Relaxed structures from a DFT study of an O vacancy near the interface of amorphous HfO2 on amorphous In3GaZn2O8

They can include metastable forms and reference structures, such as a clean host or a free molecule. Learned potentials proposed many of the starting structures, and made any amorphous part.

A periodic cell (Ga10Hf40In30O159Zn20, charge -1, net moment 1 μB), relaxed in HSE06:
259
Lattice="11 0 0 0 11 0 0 0 26.6804" pbc="T T T"
O 4.282 5.769 0.323
In 1.679 9.237 0.339
O 5.036 0.056 0.524
O 3.452 8.275 0.718
Ga 0.796 4.086 0.773
In 9.635 1.798 0.949
O 10.483 5.407 0.931
Zn 5.15 1.93 1.143
O 0.31 7.811 1.151
Zn 6.795 7.235 1.332
O 6.985 5.222 1.386
O 8.742 7.317 1.425
O 7.345 9.724 1.472
In 9.53 9.337 1.799
O 0.624 2.559 1.884
In 4.941 9.507 1.931
In 1.934 0.919 1.952
O 1.861 5.083 2.035
O 0.712 10.188 1.996
In 3.627 6.515 2.121
O 3.58 2.155 2.431
In 8.852 5.306 2.353
Zn 7.269 0.385 2.472
O 9.281 0.366 2.465
Ga 0.677 6.511 2.454
O 6.453 2.242 2.624
O 9.218 3.214 2.729
Zn 6.131 4.168 2.783
O 5.372 7.599 2.754
O 3.208 10.41 2.917
Zn 3.02 3.8 3.283
O 2.089 7.407 3.28
O 4.545 5.04 3.471
O 5.822 10.633 3.648
O 10.329 6.169 3.669
Zn 4.316 0.873 3.811
In 1.693 9.33 3.868
Zn 7.918 2.396 4.005
In 0.011 3.315 3.974
O 7.526 5.232 4.033
O 0.699 1.345 4.333
In 9.379 7.921 4.506
In 10.136 10.932 4.503
In 5.744 6.518 4.667
O 1.847 3.955 4.796
O 8.186 0.602 4.933
O 7.309 7.937 4.988
In 6.706 9.836 5.373
O 3.532 1.293 5.476
O 9.797 3.736 5.59
O 7.123 3.01 5.703
Ga 8.061 4.657 5.769
O 3.887 6.843 5.797
O 2.002 9.141 5.94
In 1.585 1.292 6.26
In 2.63 5.204 6.252
O 6.315 5.425 6.35
O 4.829 9.659 6.436
O 9.967 8.044 6.506
O 10.788 0.079 6.597
Ga 3.498 8.378 6.708
Ga 4.302 0.386 6.884
In 7.71 1.375 6.915
Zn 5.551 3.523 6.873
Zn 0.411 9.217 7.035
O 7.528 10.326 7.219
O 5.635 1.511 7.41
O 8.806 5.381 7.357
O 3.848 4.144 7.498
O 1.038 5.532 7.485
In 10.539 4.018 7.633
Ga 9.164 7.122 7.835
O 2.778 0.382 7.891
O 0.892 2.361 7.932
O 9.113 2.297 8.076
Zn 6.547 5.989 8.141
O 3.051 8.082 8.519
In 10.377 0.588 8.597
O 7.576 7.591 8.701
O 6.401 4.017 8.802
O 0.594 9.751 8.943
Zn 1.398 6.655 9.032
In 7.089 9.691 9.118
O 10.377 7.037 9.236
Zn 5.464 1.32 9.416
Zn 2.141 2.075 9.399
In 4.391 4.435 9.52
In 2.702 9.973 9.488
O 4.995 10.399 9.602
O 5.381 6.361 9.738
O 9.118 10.038 9.748
O 7.33 1.161 9.755
In 8.066 3.297 9.757
O 10.031 4.254 9.767
O 4.041 2.456 9.925
O 2.737 5.621 10.197
Ga 10.546 8.77 10.278
O 10.469 1.233 10.532
In 3.796 7.353 10.606
O 2.33 0.537 10.764
Ga 9.794 5.915 10.753
O 1.257 7.82 10.777
In 7.003 7.048 11.022
O 6.612 9.059 11.131
O 1.66 3.026 11.176
O 8.011 5.269 11.166
In 8.6 0.568 11.283
O 9.164 7.663 11.319
O 3.515 9.14 11.514
In 10.637 3.063 11.626
Ga 5.139 10.122 11.569
O 8.538 2.702 11.776
Zn 0.782 0.379 11.871
In 3.581 1.95 11.961
O 4.033 4.063 12.147
In 2.061 4.85 12.075
O 10.877 5.242 12.144
O 10.849 9.672 12.076
O 5.43 0.883 12.238
O 5.269 6.798 12.449
In 1.348 8.292 12.797
Zn 8.091 4.24 12.907
O 8.072 10.662 13.027
In 9.132 8.774 13.091
O 10.81 1.497 13.162
Ga 4.984 5.152 13.227
O 2.252 6.459 13.446
O 2.613 0.998 13.568
O 5.186 9.848 13.644
O 6.413 4.163 13.765
O 1.21 3.887 13.92
O 10.669 7.539 13.912
Zn 5.814 8.017 13.939
O 7.682 7.686 14.02
Hf 6.357 0.408 14.204
O 9.274 4.617 14.393
Hf 0.078 5.625 14.368
Zn 3.37 10.365 14.354
Zn 9.789 0.72 14.724
Hf 1.185 2.032 14.683
O 2.251 8.767 14.672
O 4.342 5.33 14.981
O 5.228 1.943 15.064
O 8.063 0.452 15.386
Hf 3.102 6.965 15.382
O 0.483 10.935 15.391
Zn 8.307 6.736 15.53
O 10.443 2.424 15.686
Hf 5.84 3.919 15.733
O 4.872 7.982 15.658
O 1.517 5.82 15.939
O 2.465 2.407 16.221
O 10.032 5.983 16.24
O 5.832 10.771 16.159
O 3.105 10.751 16.301
O 7.505 2.828 16.351
Hf 9.276 3.898 16.399
O 6.969 5.467 16.357
Hf 1.37 9.744 16.681
Hf 4.338 1.254 16.825
O 7.634 7.957 17.034
Hf 5.791 8.939 17.182
Hf 7.777 0.946 17.312
O 4.697 3.403 17.31
O 2.465 7.842 17.284
O 10.783 8.312 17.39
O 0.102 4.115 17.612
Hf 0.621 6.438 17.677
O 9.455 10.705 17.662
Hf 1.979 3.335 17.902
O 8.626 4.671 18.187
O 5.93 1.286 18.306
O 9.214 2.082 18.268
Hf 7.079 6.031 18.326
Hf 9.018 8.83 18.333
O 5.297 7.4 18.418
O 4.486 9.895 18.525
O 7.202 10.039 18.509
O 1.274 10.688 18.476
O 3.35 1.925 18.668
O 2.162 5.174 18.74
O 0.88 2.144 19.122
Hf 10.466 0.577 19.233
O 5.967 4.828 19.307
Hf 5.229 3.017 19.434
Hf 10.019 3.687 19.433
Hf 3.61 8.157 19.398
O 10.665 5.888 19.512
O 8.333 7.206 19.483
O 1.488 7.729 19.756
O 9.999 9.508 19.993
Hf 5.875 10.703 20.022
Hf 2.48 0.7 20.078
O 6.808 2.459 20.5
Hf 1.508 5.788 20.647
O 4.495 1.042 20.713
O 9.813 1.952 20.706
O 8.67 4.522 20.7
O 3.611 6.569 20.657
O 2.697 9.732 20.737
O 5.048 9.04 20.91
O 0.622 0.201 21.002
O 0.448 4.008 21.041
O 4.287 3.701 21.144
Hf 9.279 6.352 21.136
Hf 0.69 9.092 21.191
O 7.297 10.632 21.381
O 2.278 1.945 21.707
O 0.085 6.994 21.882
Hf 7.469 3.503 21.994
Hf 0.293 2.157 22.086
O 8.024 7.613 22.097
Hf 4.369 5.503 22.233
O 6.383 5.216 22.393
O 2.234 5.651 22.538
Hf 3.884 9.161 22.607
Hf 4.129 2.159 22.651
Hf 8.194 9.526 22.669
O 1.944 8.582 22.824
O 10.213 9.402 22.8
O 8.833 5.35 23.045
O 4.174 0.06 23.121
O 6.171 2.364 23.234
O 8.884 2.617 23.254
O 4.772 7.381 23.268
O 4.007 4.056 23.631
O 0.575 0.691 23.726
O 0.404 3.258 23.82
Hf 7.238 6.588 23.802
Hf 1.321 6.886 23.825
O 8.611 10.917 24.231
O 7.267 8.648 24.267
Hf 9.689 4.227 24.544
Hf 7.522 1.698 24.648
O 3.173 1.841 24.566
Hf 10.502 10.252 24.697
O 3.754 9.224 24.842
O 6.12 0.195 24.919
O 10.92 5.91 24.902
O 5.734 5.816 25.015
O 2.783 6.324 25.031
Hf 4.108 0.142 25.286
Hf 1.143 1.918 25.269
O 0.572 8.51 25.263
O 7.995 3.517 25.431
O 8.418 6.234 25.43
Hf 3.818 4.333 25.603
Hf 4.453 7.401 25.591
Hf 7.27 9.925 26.087
O 10.84 0.571 26.195
O 10.557 3.134 26.207
O 9.272 9.178 26.223
O 5.225 3.133 26.334
O 2.122 3.546 26.283
Zn 6.679 4.601 26.304
Hf 9.992 7.111 26.35
O 2.357 0.285 26.517
O 7.952 0.983 26.586
O 6.01 8.317 26.56

A periodic cell (Ga20Hf80In60O319Zn40, charge +2), relaxed in HSE06:
519
Lattice="11 11 0 -11 11 0 0 0 26.6804" pbc="T T T"
O 6.097 8.455 0.012
O -5.88 14.359 0.139
In 1.689 9.3 0.251
O 4.41 16.597 0.278
O 4.42 5.947 0.364
In -9.118 9.19 0.388
O -6.776 11.006 0.545
O 5.06 11.059 0.564
Ga 0.833 4.193 0.704
O -7.388 8.154 0.665
O 3.441 8.347 0.717
Ga 0.857 15.094 0.726
In -1.357 1.893 0.948
O -0.526 5.493 0.917
Zn -6.509 12.812 1.025
In -1.276 12.827 0.97
O -0.389 16.507 0.966
O 0.327 7.881 1.137
Zn 5.102 12.902 1.143
O -4.027 9.885 1.282
O 0.368 19.042 1.301
O -3.957 5.206 1.394
Zn -4.146 7.231 1.358
O -3.934 16.287 1.445
Zn 6.874 7.345 1.452
O -2.233 7.432 1.631
O 7.639 9.924 1.575
O -2.175 18.356 1.581
In -1.358 9.396 1.775
In -6.034 9.467 1.841
Zn -3.82 11.704 1.811
In -1.37 20.341 1.84
O 1.949 5.205 1.899
In 4.785 9.543 1.95
O 0.666 10.295 1.875
In 1.922 11.983 1.869
O 0.582 13.622 1.932
O 1.973 16.054 1.929
O 0.526 2.9 2.021
Zn -5.302 15.05 2.002
In 3.726 17.416 2.029
In 3.636 6.609 2.139
In -2.121 5.267 2.332
O -8.93 10.186 2.336
O 10.248 11.319 2.343
Ga 0.706 6.542 2.387
O -1.875 11.343 2.406
O 3.555 13.173 2.438
In -2.101 16.277 2.403
Ga 0.744 17.442 2.388
In -9.612 12.102 2.503
O -7.75 13.122 2.534
Zn 5.967 15.111 2.516
Zn 7.107 11.414 2.587
O -4.915 13.126 2.632
O 6.398 13.261 2.619
O -5.596 7.536 2.709
O -1.905 3.188 2.778
O 5.38 7.669 2.774
O -1.921 14.175 2.762
O 3.048 10.449 2.897
O 2.2 18.241 3.238
Zn 2.965 3.929 3.256
O 4.611 5.026 3.318
O 2.063 7.451 3.271
Zn 2.996 14.819 3.284
O 4.607 15.996 3.474
O -0.508 5.936 3.639
O -5.733 10.474 3.635
O 5.605 10.645 3.62
In 1.463 9.344 3.705
O -0.5 17.026 3.666
Zn -6.532 12.198 3.793
O -0.797 9.095 3.878
Zn 4.104 11.855 3.887
Zn -3.408 13.426 3.908
In 1.513 19.984 3.909
O -0.655 20.097 3.924
In -0.042 14.282 4.027
In -0.049 3.65 4.051
Zn 7.785 13.493 4.056
O -3.116 5.589 4.249
O 0.539 12.223 4.322
O -3.086 16.654 4.271
O 0.601 1.506 4.436
In -1.219 11.103 4.508
O 8.013 11.53 4.489
In 5.766 6.543 4.624
In -1.845 7.387 4.648
In 9.995 11.136 4.565
In -5.287 6.559 4.663
O 1.796 14.988 4.738
In -1.789 18.394 4.711
O 1.854 4.1 4.788
O -3.798 8.082 4.86
O 7.26 8.106 4.876
O -3.174 11.641 4.863
In -4.512 9.914 5.268
In 6.582 9.934 5.332
O -7.553 12.199 5.419
O 3.357 12.291 5.546
O 3.811 6.944 5.64
O -1.226 14.671 5.642
O -1.229 3.762 5.691
O -3.972 14.085 5.661
O 3.802 17.854 5.717
O 1.79 9.366 5.756
O 7.108 14.001 5.79
Ga -2.952 4.65 5.915
O -9.131 9.166 5.87
Ga -2.934 15.632 5.852
In 2.543 16.21 6.235
In 2.603 5.33 6.272
O -4.719 5.459 6.341
In 1.419 11.999 6.273
In -9.443 12.257 6.313
O -4.724 16.498 6.334
O 4.714 9.716 6.376
O -1.149 7.853 6.527
Ga 3.307 8.493 6.505
O -6.269 9.625 6.471
O -0.5 10.978 6.518
O 10.718 11.037 6.53
O -1.111 18.94 6.571
Ga -7.615 8.371 6.655
Ga -6.785 11.352 6.887
In -3.439 12.396 6.917
Zn -5.52 14.593 6.888
Zn 5.447 14.582 6.892
Zn 0.229 9.134 6.968
Ga 4.171 11.394 6.957
O 7.477 10.432 7.135
Zn 0.305 20.165 7.053
O -3.629 10.341 7.154
In 7.511 12.476 7.251
O -5.499 12.56 7.364
O 5.448 12.589 7.433
O -2.215 16.3 7.441
O 3.803 4.256 7.51
O -2.267 5.289 7.538
O 0.99 5.541 7.498
O 3.79 15.259 7.521
O 0.969 16.488 7.494
In -0.439 4.014 7.714
In -0.467 14.934 7.675
O 2.655 11.238 7.947
O -8.298 11.307 7.904
O 0.777 13.19 7.915
Ga -1.857 18.02 7.941
O 0.854 2.305 7.965
Ga -1.907 7.039 7.954
O -1.994 13.295 8.043
O -1.865 2.335 8.094
Zn -4.668 6.024 8.174
O 2.762 8.097 8.219
Zn -4.65 17.045 8.157
O 2.83 19.061 8.373
In -0.789 11.555 8.57
In 10.337 11.593 8.58
O -3.525 7.555 8.722
O 7.519 7.553 8.695
O 0.399 9.746 8.844
O -4.688 15.078 8.794
O 6.303 15.054 8.809
O 0.478 20.769 8.91
Zn 1.44 6.729 9.005
In 7.025 9.622 9.04
Zn 1.433 17.679 9.013
In -4.037 9.661 9.053
O -0.638 7.025 9.291
O -0.613 18.005 9.295
Zn -5.625 12.316 9.388
Zn 2.066 12.893 9.366
Zn -8.888 12.97 9.416
In 2.519 9.737 9.543
O 5.063 10.378 9.527
Zn 5.372 12.313 9.484
In 4.294 4.472 9.556
In -8.372 9.811 9.551
O -6.051 10.394 9.582
O 7.279 12.308 9.615
In 4.269 15.444 9.573
O -2.031 10.031 9.722
O 9.012 10.053 9.694
O -3.759 12.234 9.708
In -3.016 14.336 9.745
In -2.978 3.441 9.768
O -0.959 4.253 9.824
O -5.763 6.39 9.827
O 5.264 6.413 9.828
O -1.005 15.215 9.786
O 3.923 13.437 9.89
O -7.025 13.468 9.907
O 2.646 5.661 10.253
Ga -0.564 8.803 10.258
O 2.622 16.628 10.263
Ga -0.51 19.788 10.285
O -0.589 1.193 10.534
O -0.639 12.18 10.521
O 1.282 8.05 10.697
O 1.281 18.993 10.749
Ga -1.217 5.921 10.799
O 2.268 11.415 10.75
O -8.7 11.461 10.757
Ga -1.224 16.887 10.787
In 6.989 7.04 10.993
In -4.036 7.058 10.983
O -4.399 9.074 11.129
O 6.645 9.053 11.136
In 3.727 18.182 11.102
O 1.632 2.968 11.2
O -3.014 5.273 11.157
In 3.781 7.159 11.159
In -2.547 11.564 11.249
In 8.483 11.591 11.195
O 1.605 13.942 11.192
O -3.013 16.257 11.171
O -1.881 7.663 11.33
O -1.857 18.659 11.323
O 3.568 9.134 11.48
Ga 5.161 10.105 11.504
In -0.405 3.023 11.607
O -7.463 9.142 11.553
Ga -5.867 10.125 11.558
In -0.433 14.01 11.584
O -2.515 2.7 11.746
Zn 0.704 11.377 11.847
O -2.533 13.69 11.764
Zn -10.256 11.374 11.865
In -7.435 12.924 11.946
In 3.522 12.898 11.925
O 4.038 4.073 12.117
In 2.023 4.784 12.112
O -0.241 9.677 12.079
O 4.018 15.051 12.097
In 2.001 15.762 12.12
O -0.223 20.684 12.093
O -0.138 5.24 12.175
O -5.584 11.88 12.231
O 5.412 11.87 12.154
O -0.159 16.207 12.173
O -5.634 6.752 12.525
O 5.41 6.741 12.561
In 1.292 8.319 12.778
In 1.295 19.303 12.81
Zn -2.965 4.209 12.901
Zn -2.969 15.195 12.917
O -2.975 10.683 13.029
O 8.031 10.714 12.975
O 2.597 6.606 13.143
In -1.906 8.793 13.095
In -1.905 19.804 13.081
O -0.174 1.52 13.165
O -0.191 12.514 13.168
O 2.573 17.575 13.188
Ga 4.973 5.088 13.29
Ga 4.944 16.098 13.253
O 5.192 9.855 13.637
O -8.384 12.002 13.57
O 2.615 12.009 13.577
O -5.81 9.854 13.672
O -4.618 15.082 13.825
O 6.373 15.103 13.767
O 1.232 3.931 13.949
O -0.319 7.492 13.858
O -0.335 18.479 13.866
Zn -5.151 8.04 13.97
Zn 5.863 8.055 13.994
O 1.219 14.933 13.966
O -3.294 7.716 14.083
O 7.723 7.775 14.135
Hf -4.649 11.415 14.222
Hf 6.37 11.397 14.188
Zn -7.639 10.357 14.34
Zn 3.374 10.368 14.327
O -1.805 4.584 14.403
Hf -0.033 5.579 14.367
O -1.82 15.592 14.43
Hf -0.047 16.573 14.384
O 2.231 8.774 14.629
Hf 1.204 2.036 14.693
Zn -1.21 11.738 14.72
Zn 9.802 11.738 14.701
Hf 1.185 13.031 14.692
O 2.217 19.758 14.672
O 4.316 5.308 15.02
O 4.318 16.296 15
O -5.796 12.927 15.119
O 5.229 12.914 15.063
Hf 3.135 7.011 15.34
Hf 3.129 17.984 15.346
O -10.498 10.957 15.398
O 0.499 10.959 15.4
O 8.092 11.414 15.373
O -2.926 11.455 15.394
Zn -2.708 6.717 15.563
Zn -2.716 17.733 15.596
O -0.545 2.441 15.662
O -6.115 7.975 15.668
O 4.895 7.987 15.69
O -0.559 13.449 15.679
Hf 5.841 14.893 15.74
O 1.491 5.913 15.792
Hf -5.187 14.897 15.798
O 1.474 16.921 15.834
O -0.986 5.95 16.239
O 5.876 10.743 16.157
O -5.136 10.764 16.191
O -8.526 13.368 16.241
O 2.468 13.382 16.229
O -7.88 10.712 16.295
O 3.135 10.707 16.29
O -1.003 16.945 16.271
Hf -1.734 3.863 16.422
O -4.032 5.436 16.376
O -3.524 13.807 16.411
O 7.504 13.795 16.354
O -4.042 16.445 16.409
Hf -1.756 14.867 16.454
Hf -9.631 9.745 16.684
Hf 1.383 9.73 16.67
Hf 4.36 12.208 16.814
Hf -6.659 12.199 16.863
O -3.347 7.941 17.05
O 7.654 7.936 17.106
O 2.469 7.821 17.228
Hf -5.177 8.925 17.19
Hf 5.826 8.944 17.217
Hf -3.209 11.915 17.325
Hf 7.814 11.915 17.297
O 4.698 14.386 17.314
O 2.504 18.832 17.295
O -0.194 8.29 17.378
O -6.354 14.397 17.371
O -0.197 19.286 17.406
O 0.178 4.129 17.581
Hf 0.673 6.422 17.619
O 0.133 15.114 17.619
O -1.517 10.686 17.672
O 9.493 10.675 17.689
Hf 0.637 17.409 17.656
Hf 2.053 3.323 17.917
Hf 2.014 14.312 17.911
O -1.724 2.085 18.215
O -2.338 4.658 18.202
Hf -3.909 6.014 18.339
Hf -1.947 8.805 18.336
O -5.049 12.278 18.344
O 5.963 12.254 18.268
O -1.747 13.077 18.255
O -2.369 15.652 18.251
O -5.683 7.378 18.413
O 5.324 7.389 18.447
Hf -3.92 17.022 18.375
Hf -1.94 19.805 18.387
O -6.496 9.897 18.514
O -3.771 10.025 18.514
O 7.253 10.034 18.547
O -9.697 10.69 18.485
O 1.312 10.654 18.477
O 4.532 9.898 18.558
O 2.217 5.193 18.721
O -7.632 12.882 18.704
O 3.39 12.89 18.657
O 2.184 16.183 18.706
O 0.905 2.16 19.137
O 0.919 13.118 19.123
Hf -0.492 0.574 19.229
Hf -0.495 11.559 19.224
Hf -7.398 8.146 19.337
O 6.029 15.774 19.337
Hf -0.907 3.692 19.4
Hf 3.689 8.163 19.447
Hf 5.271 13.96 19.38
Hf -0.952 14.674 19.449
O -5.024 15.807 19.356
O -0.267 5.91 19.491
O -2.627 7.174 19.463
Hf -5.76 13.994 19.475
O -0.314 16.882 19.529
O -2.66 18.186 19.541
O 1.574 7.742 19.77
O 1.505 18.727 19.774
O -0.966 9.472 20.011
Hf -5.101 10.705 20.014
O -0.957 20.479 20.048
Hf 5.989 10.714 20.079
Hf -8.493 11.684 20.125
Hf 2.537 11.657 20.054
O 6.852 13.314 20.444
O -4.168 13.459 20.54
Hf 1.573 5.797 20.635
Hf 1.549 16.787 20.632
O 3.646 17.573 20.62
O -1.182 1.966 20.683
O -2.248 4.506 20.705
O 3.677 6.568 20.711
O -8.26 9.71 20.748
O 4.544 12.006 20.702
O -6.472 12.058 20.747
O -1.141 12.926 20.705
O 2.764 9.723 20.779
O -2.257 15.491 20.789
O -5.877 9.022 20.874
O 5.122 9.045 20.93
O 0.497 4.035 21.023
O -10.352 11.204 21.015
O 0.673 11.18 20.988
O 0.518 14.978 21.022
Hf -1.645 6.346 21.1
O 4.331 14.633 21.076
Hf 0.753 9.078 21.191
O -6.671 14.696 21.224
Hf -1.675 17.351 21.155
Hf 0.744 20.084 21.239
O -3.651 10.671 21.347
O 7.382 10.618 21.483
O 2.35 12.897 21.696
O -8.702 12.943 21.752
O 0.158 7.009 21.883
Hf 7.541 14.396 21.894
O 0.135 17.96 21.917
O -2.944 7.608 22.013
Hf 0.376 13.132 22.031
Hf -3.525 14.497 22.025
Hf 0.282 2.187 22.073
Hf 4.449 16.434 22.12
O -2.843 18.677 22.165
O -4.523 5.116 22.311
Hf 4.415 5.496 22.287
O -4.567 16.246 22.415
O 2.315 16.603 22.503
O 2.286 5.635 22.566
Hf -7.014 9.038 22.557
Hf 3.958 9.176 22.618
Hf -2.758 9.508 22.569
Hf 4.213 13.129 22.599
Hf -6.862 13.147 22.686
O -0.756 9.423 22.795
Hf 8.358 9.59 22.788
O 2.043 19.492 22.841
O 2.012 8.588 22.855
O -0.614 20.426 22.927
O -2.071 5.434 23.036
O -6.807 10.986 23.075
O 4.282 11.068 23.143
O -2.137 16.381 23.116
O -2.026 2.648 23.224
O -6.051 7.229 23.172
O 6.27 13.314 23.206
O 4.87 7.423 23.308
O -4.825 13.324 23.302
O -2.129 13.58 23.288
O 4.095 15.011 23.547
O 0.457 0.84 23.695
Hf -3.746 6.542 23.691
O 0.624 11.657 23.709
O -6.912 15.057 23.739
O 0.462 3.374 23.789
Hf 1.399 6.893 23.818
O 0.437 14.215 23.79
Hf -3.702 17.661 23.78
Hf 1.366 17.797 23.826
O -3.747 8.631 24.133
O 7.353 8.698 24.336
O -2.452 10.876 24.264
O 8.772 10.944 24.37
Hf -1.265 4.292 24.508
Hf -1.258 15.17 24.506
Hf 7.63 12.712 24.639
O -7.813 12.795 24.612
O 3.252 12.88 24.558
O -6.961 9.025 24.708
Hf -0.502 10.276 24.662
Hf -3.488 12.702 24.701
Hf -0.177 21.248 24.827
O -5.18 5.67 24.935
O -0.009 5.962 24.936
O 3.809 9.282 24.874
O -0.053 16.821 24.929
O 5.803 5.878 25.04
O 6.231 11.21 24.972
O 2.861 17.197 25.013
O 2.886 6.393 25.071
Hf -7.036 10.975 25.147
Hf 1.142 2.03 25.188
O 0.561 8.556 25.247
O -4.947 11.221 25.191
Hf 1.195 12.899 25.233
Hf 4.217 11.192 25.283
O 0.595 19.277 25.299
O -2.919 3.536 25.419
O -2.555 6.3 25.415
O -3.005 14.556 25.418
Hf -6.429 7.226 25.508
Hf 3.876 15.191 25.515
O -2.566 17.361 25.514
Hf 4.574 7.513 25.624
O -9.064 10.596 25.561
Hf 3.88 4.497 25.679
Hf -3.723 9.757 25.905
Hf 7.438 10.001 26.136
O -0.387 3.256 26.198
O -0.148 11.605 26.169
O -0.396 14.177 26.216
O -0.056 0.756 26.316
O 2.194 3.592 26.273
Zn -4.273 4.571 26.281
Hf -0.985 7.136 26.325
O -1.73 9.191 26.26
O 5.309 14.041 26.303
O 2.178 14.465 26.288
Zn -4.004 15.931 26.261
Hf -0.912 18.136 26.345
O -1.566 20.219 26.27
O -4.822 8.101 26.431
O 2.395 11.334 26.479
O 7.998 12.065 26.642
O -3.016 12.125 26.668
